Relaxed structures from a DFT study of the reaction Si-O + NH3 → Si-NH2 + H-O of one molecule with one Si-O bond in amorphous SiOₓ with x = 1.75 (modelled as Si40O70)

They can include metastable forms, forms that only their symmetry keeps from distorting, and reference structures, such as a clean host or a free molecule. Many lattices were held, and may come from another functional. Learned potentials proposed many of the starting structures, and made any amorphous part.

A cell of the film after the reaction (3 H, 1 N, 70 O and 40 Si atoms), relaxed in r2SCAN+rVV10:
114
Lattice="11.7108 -0.0934 -0.024 -0.0935 11.9076 -0.0671 -0.0239 -0.0672 11.7924" pbc="T T T"
O 1.047 8.444 -0.028
Si 10.493 4.691 0.067
O 2.013 5.938 0.197
Si 7.864 5.988 0.217
O 11.119 6.199 0.185
O 0.09 1.3 0.409
O 4.039 4.293 0.364
Si 5.644 4.091 0.457
O 8.948 4.82 0.545
Si 8.286 0.357 0.605
O 6.383 5.522 0.628
Si 6.252 9.954 0.845
O 10.554 10.093 0.754
O 6.775 11.497 0.821
O 11.303 3.708 1.033
O 8.262 7.346 0.973
Si 0.261 2.422 1.556
O 4.795 9.867 1.56
O 1.86 2.589 1.751
O 5.868 3.226 1.773
O 8.802 0.939 2.043
Si 7.733 8.515 1.954
Si 10.473 9.842 2.362
O 2.639 8.627 2.59
O 9.027 9.182 2.668
O -0.035 8.954 2.821
Si 3.831 9.717 2.835
O 11.15 1.86 2.864
Si 2.835 2.969 3.009
O 6.827 7.851 3.115
O 3.135 11.15 3.126
Si 9.933 0.84 3.229
H 7.034 2.043 3.221
O 10.493 11.252 3.175
Si 5.152 3.396 3.291
O 2.155 4.358 3.519
Si 1.307 8.368 3.511
O 5.322 5.021 3.61
O 6.389 2.359 3.875
O 1.127 6.786 3.857
O 2.584 1.718 4.045
O 4.766 9.265 4.091
Si 3.269 0.308 4.412
Si 5.928 8.162 4.424
O 9.152 1.228 4.607
Si 1.927 5.553 4.559
O 4.819 0.446 4.847
Si 4.968 6.086 4.798
O 1.561 9.181 4.868
O 3.358 6.138 5.059
N 4.768 3.033 5.314
Si 5.764 1.547 5.621
O 6.936 8.749 5.569
O 2.279 11.662 5.565
H 3.822 2.889 5.675
Si 8.067 0.935 5.828
H 5.139 3.828 5.836
O 1.142 4.844 5.797
O 8.01 11.208 5.891
Si 1.902 10.184 6.06
O 5.631 5.508 6.164
Si 7.136 10.023 6.557
O 5.65 10.583 6.838
O 3.166 9.569 6.868
O 0.603 10.32 7.002
O 8.568 1.685 7.208
O 5.347 1.461 7.257
Si 0.924 4.498 7.37
O 7.111 3.896 7.53
O 0.713 7.741 7.493
Si 6.272 5.274 7.609
O 11.122 3.909 7.664
Si 4.378 10.173 7.733
O 1.833 3.241 7.918
O 7.194 6.548 7.942
O 7.844 9.649 7.955
Si 0.25 9.189 8.09
Si 8.158 2.861 8.289
O 10.393 9.138 8.336
Si 1.374 6.528 8.354
O 2.993 6.743 8.492
O 3.895 11.503 8.52
O 9.645 5.816 8.565
Si 4.75 1.024 8.68
O 5.085 5.114 8.688
Si 9.997 4.231 8.788
O 4.883 9.052 8.758
Si 8.396 6.754 9.019
Si 8.917 8.981 8.96
O 3.676 2.073 9.271
Si 2.135 2.523 9.355
O 1.132 9.479 9.4
Si 4.018 5.992 9.529
O 5.962 0.932 9.763
O 1.184 1.265 9.752
O 0.714 6.618 9.832
Si 7.017 2.094 10.22
O 10.538 4.064 10.327
Si 4.717 8.727 10.322
O 10.792 11.462 10.335
O 7.856 6.168 10.421
O 4.787 7.117 10.424
O 8.891 9.683 10.429
O 1.961 3.619 10.548
Si 0.549 0.356 10.939
O 6.196 3.32 10.909
O 3.314 9.293 10.878
Si 1.731 9.566 10.889
Si 2.903 4.81 11.147
O 5.957 9.369 11.12
Si 9.705 10.759 11.34
O 8.015 1.513 11.365
Si 0.78 6.808 11.435
O 1.463 11.085 11.393

A cell of the film with the gas or its products, at a minimum along the reaction's path (3 H, 1 N, 70 O and 40 Si atoms), relaxed in r2SCAN+rVV10:
114
Lattice="11.6519 -0.2501 0.1872 -0.25 11.7529 0.1363 0.1864 0.1357 11.909" pbc="T T T"
O 5.451 2.991 0.199
H 2.1 10.165 0.347
O 11.491 2.727 0.558
Si 6.41 8.485 0.715
O 7.923 3.667 1.002
O 2.207 6.94 1.068
Si 11.267 4.23 1.163
O 7.931 8.39 1.284
Si 2.827 1.515 1.605
Si 9.094 4.451 1.83
O 1.343 0.888 1.924
O 8.755 6.021 2.023
O 5.446 8.215 1.994
O 2.949 3.001 2.251
O 0.366 4.716 2.394
Si 8.731 7.583 2.425
Si 2.225 7.814 2.447
O 10.203 8.234 2.492
O 1.115 9.015 2.477
O 4.244 10.429 2.485
Si 4.303 0.188 2.867
Si 4.255 8.854 2.894
Si 0.289 0.62 3.146
O 5.744 0.926 3.076
O 9.225 3.721 3.274
Si 11.319 9.038 3.336
O 11.049 10.64 3.318
O 10.799 1.518 3.356
O 1.766 6.723 3.576
Si 3.001 3.721 3.707
Si 1.238 5.181 3.673
O 8.253 1.367 3.792
O 4.433 4.486 3.822
O 8.019 7.733 3.872
Si 9.545 2.321 3.999
O 3.6 0.058 4.344
Si 6.713 1.424 4.266
O 6.737 5.493 4.507
O 4.585 8.724 4.489
O 1.064 0.707 4.578
O 6.351 2.917 4.763
O 11.305 8.428 4.833
O 2.947 2.558 4.854
Si 5.654 4.355 4.877
O 0.3 5.127 5.02
Si 7.223 6.946 5.048
Si 2.56 0.996 5.165
O 6.58 0.452 5.55
O 9.8 2.713 5.551
Si 5.367 8.14 5.79
O 2.534 5.447 6.218
O 8.25 6.678 6.288
O 5.051 4.59 6.374
Si 0.939 5.622 6.434
Si 11.203 8.167 6.422
O 4.421 7.136 6.646
O 0.508 7.164 6.709
O 5.695 9.317 6.865
O 0.005 9.838 6.905
Si 7.266 0.394 7.021
O 8.829 0.834 7.014
Si 3.953 5.63 6.965
Si 9.674 2.208 7.074
Si 9.076 7.721 7.248
O 8.284 9.162 7.299
Si 2.599 0.891 7.479
O 11.158 1.98 7.688
O 2.147 2.449 7.73
O 0.532 4.637 7.658
Si 6.92 9.931 7.734
O 6.457 1.431 7.998
O 8.871 3.231 8.047
Si 0.726 3.098 8.145
O 4.009 0.529 8.203
Si 0.084 10.568 8.337
O 1.244 11.673 8.294
O 3.718 5.378 8.531
Si 5.247 1.171 9.039
O 10.339 10.993 9.046
O 6.694 9.764 9.349
Si 8.992 6.858 9.402
O 0.413 9.418 9.432
O 9.427 5.305 9.488
Si 8.866 3.802 9.559
O 4.682 2.498 9.739
O 0.691 2.989 9.755
O 7.457 6.995 9.908
Si 3.634 5.836 10.072
O 5.848 0.189 10.195
O 7.42 3.756 10.29
O 2.283 6.683 10.357
O 4.875 6.827 10.36
O 9.997 7.636 10.398
O 9.826 2.966 10.535
Si 6.762 10.838 10.576
Si 9.869 11.255 10.595
O 8.261 11.489 10.622
H 2.845 9.735 10.828
Si 11.124 8.681 10.855
Si 11.216 2.317 11.019
O 3.64 4.505 11.013
O 10.946 0.733 11.087
Si 6.322 6.941 11.072
Si 4.275 3.025 11.212
O 10.339 9.963 11.466
Si 1.417 6.919 11.703
O 0.494 8.244 11.684
Si 6.939 4.048 11.826
O 0.422 5.654 11.816
N 3.106 9.895 11.802
H 3.835 10.607 11.804
O 3.278 1.946 11.923
O 6.528 5.599 11.962
O 6.427 10.106 11.971

A cell of the film with the gas or its products, at a minimum along the reaction's path (3 H, 1 N, 70 O and 40 Si atoms), relaxed in r2SCAN+rVV10:
114
Lattice="11.6519 -0.2501 0.1872 -0.25 11.7529 0.1363 0.1864 0.1357 11.909" pbc="T T T"
O 5.436 3.108 0.169
Si 6.241 8.704 0.292
O 11.385 2.831 0.476
N 4.552 8.817 0.575
H 4.137 9.725 0.749
O 7.878 3.802 0.966
O 2.13 7.212 0.991
Si 11.181 4.319 1.112
O 7.252 8.306 1.499
Si 2.855 1.42 1.587
Si 9.024 4.6 1.814
O 1.33 0.896 1.896
O 8.648 6.157 2.033
H 5.159 7.102 2.242
O 3.044 2.878 2.283
O 0.34 4.641 2.319
O 9.791 8.549 2.317
O 0.81 9.053 2.342
Si 8.404 7.705 2.443
Si 1.992 7.937 2.462
O 4.407 10.266 2.812
Si 4.343 0.094 2.904
O 5.742 0.929 3.018
Si 0.244 0.701 3.108
O 5.097 7.528 3.104
O 9.182 3.838 3.238
Si 11.02 9.154 3.188
O 10.804 1.651 3.312
Si 4.016 8.745 3.326
O 10.906 10.768 3.28
O 1.549 6.737 3.46
Si 1.199 5.152 3.574
O 8.248 1.464 3.719
Si 2.994 3.72 3.669
O 4.407 4.499 3.805
Si 9.529 2.433 3.945
O 7.913 7.804 3.977
Si 6.709 1.465 4.198
O 3.58 0.154 4.345
O 1.027 0.748 4.537
O 6.665 5.532 4.58
O 11.009 8.418 4.63
O 6.309 2.938 4.73
O 2.85 2.643 4.893
Si 5.602 4.37 4.889
O 0.313 5.053 4.945
O 4.092 8.797 4.968
Si 7.038 7.027 5.102
Si 2.508 1.061 5.154
O 6.594 0.466 5.463
O 9.775 2.82 5.498
Si 5.192 8.179 6.008
O 2.552 5.616 6.117
Si 11.096 8.203 6.228
Si 0.942 5.691 6.3
O 4.962 4.556 6.381
O 8.07 6.764 6.353
O 0.441 7.221 6.473
O -0.025 9.896 6.622
Si 7.25 0.48 6.948
O 8.805 0.941 6.944
Si 9.632 2.324 7.02
Si 3.898 5.603 7.017
O 4.49 7.096 6.997
O 5.656 9.37 7.011
Si 9.033 7.793 7.179
O 8.308 9.271 7.205
Si 2.576 0.878 7.457
O 0.584 4.734 7.553
O 11.103 2.12 7.673
Si 6.959 10.027 7.698
O 2.066 2.405 7.766
O 6.408 1.539 7.876
O 8.794 3.341 7.971
Si 0.707 3.212 8.093
Si 0.051 10.536 8.1
O 4 0.588 8.185
O 1.325 11.509 8.201
O 3.512 5.218 8.532
O 10.401 11.128 8.792
Si 5.247 1.264 8.972
O 0.123 9.267 9.113
Si 8.963 6.883 9.31
O 6.878 9.891 9.324
O 9.476 5.353 9.448
Si 8.832 3.874 9.495
O 7.362 6.883 9.601
O 4.674 2.565 9.72
O 0.654 3.272 9.704
Si 3.533 5.784 10.043
O 5.936 0.306 10.102
O 8.642 0.102 10.176
O 7.392 3.872 10.24
O 4.811 6.76 10.23
O 2.242 6.716 10.348
Si 9.963 11.44 10.332
O 9.754 2.966 10.444
Si 6.964 11.082 10.432
O 9.751 7.696 10.476
Si 10.969 8.733 10.684
Si 6.309 6.977 10.824
O 11.124 0.837 10.862
Si 11.201 2.443 10.91
O 3.543 4.502 11.049
Si 4.257 3.048 11.207
O 10.287 10.107 11.208
O 0.422 8.379 11.485
Si 1.334 7.058 11.64
Si 6.912 4.174 11.773
O 0.344 5.808 11.839
O 3.326 1.908 11.917
O 6.524 5.742 11.874
H 4.146 8.392 11.882
O 6.925 10.353 11.853

A cell of the film after the reaction (3 H, 1 N, 70 O and 40 Si atoms), relaxed in r2SCAN+rVV10:
114
Lattice="11.6519 -0.2501 0.1872 -0.25 11.7529 0.1363 0.1864 0.1357 11.909" pbc="T T T"
O 5.437 3.095 0.146
Si 6.231 8.666 0.42
O 11.368 2.83 0.465
H 3.991 8.007 0.525
H 4.125 9.65 0.543
O 7.888 3.793 0.942
N 4.524 8.787 0.918
O 2.132 7.181 0.977
Si 11.183 4.319 1.106
O 7.38 8.444 1.523
Si 2.88 1.436 1.579
Si 9.023 4.607 1.792
O 1.343 0.943 1.886
O 8.641 6.17 1.976
O 3.1 2.897 2.274
O 0.354 4.649 2.307
O 9.878 8.517 2.33
Si 8.473 7.71 2.445
O 0.871 9.064 2.366
Si 2.04 7.931 2.454
O 5.155 7.332 2.726
O 4.552 10.308 2.826
Si 4.37 0.092 2.895
O 5.721 1.007 3.007
Si 4.175 8.68 2.98
Si 0.254 0.729 3.09
O 9.179 3.863 3.227
Si 11.081 9.164 3.204
O 10.795 1.663 3.285
H 4.964 6.543 3.255
O 10.944 10.78 3.268
O 1.581 6.739 3.463
Si 1.212 5.159 3.568
O 8.241 1.49 3.69
Si 3.021 3.736 3.659
O 4.42 4.564 3.826
Si 9.525 2.45 3.923
O 7.994 7.773 3.982
Si 6.708 1.491 4.183
O 3.573 0.143 4.323
O 1.029 0.804 4.522
O 6.684 5.538 4.573
O 6.316 2.954 4.749
O 11.047 8.454 4.658
O 4.217 8.641 4.684
O 2.911 2.65 4.876
Si 5.619 4.381 4.915
O 0.324 5.059 4.939
Si 2.522 1.073 5.129
Si 7.111 7.016 5.111
O 6.597 0.481 5.437
O 9.768 2.821 5.48
Si 5.219 8.18 5.863
O 2.546 5.608 6.133
Si 0.937 5.694 6.306
Si 11.107 8.223 6.253
O 4.979 4.583 6.397
O 8.12 6.74 6.369
O 0.436 7.224 6.487
O -0.02 9.909 6.663
O 5.632 9.415 6.845
Si 7.233 0.492 6.929
O 8.791 0.947 6.941
O 4.494 7.142 6.894
Si 9.621 2.328 7.002
Si 3.911 5.65 7.002
Si 9.035 7.816 7.199
O 8.262 9.269 7.19
Si 2.552 0.91 7.432
O 0.558 4.744 7.56
Si 6.898 10.03 7.637
O 11.091 2.12 7.655
O 2.062 2.448 7.722
O 6.389 1.558 7.85
O 8.787 3.356 7.945
Si 0.69 3.215 8.082
Si 0.037 10.566 8.133
O 3.976 0.613 8.151
O 1.279 11.581 8.211
O 3.564 5.296 8.531
O 10.355 11.114 8.82
Si 5.219 1.291 8.938
O 0.152 9.314 9.162
Si 8.943 6.92 9.332
O 6.75 9.873 9.261
O 9.428 5.379 9.423
Si 8.812 3.891 9.468
O 4.651 2.592 9.69
O 0.644 3.224 9.694
O 7.351 6.965 9.666
O 5.88 0.319 10.066
Si 3.537 5.826 10.05
O 8.564 0.008 10.203
O 7.374 3.869 10.215
O 2.218 6.724 10.328
O 4.789 6.826 10.291
O 9.745 2.998 10.418
Si 6.857 11.036 10.396
Si 9.901 11.414 10.359
O 9.78 7.693 10.486
Si 10.979 8.746 10.714
O 11.032 0.836 10.883
Si 11.171 2.438 10.903
Si 6.29 6.993 10.887
O 3.553 4.529 11.037
Si 4.253 3.065 11.187
O 10.265 10.1 11.246
O 0.425 8.386 11.518
Si 1.325 7.053 11.634
Si 6.912 4.161 11.757
O 0.333 5.802 11.819
O 6.691 10.317 11.811
O 3.321 1.93 11.903
O 6.522 5.723 11.871
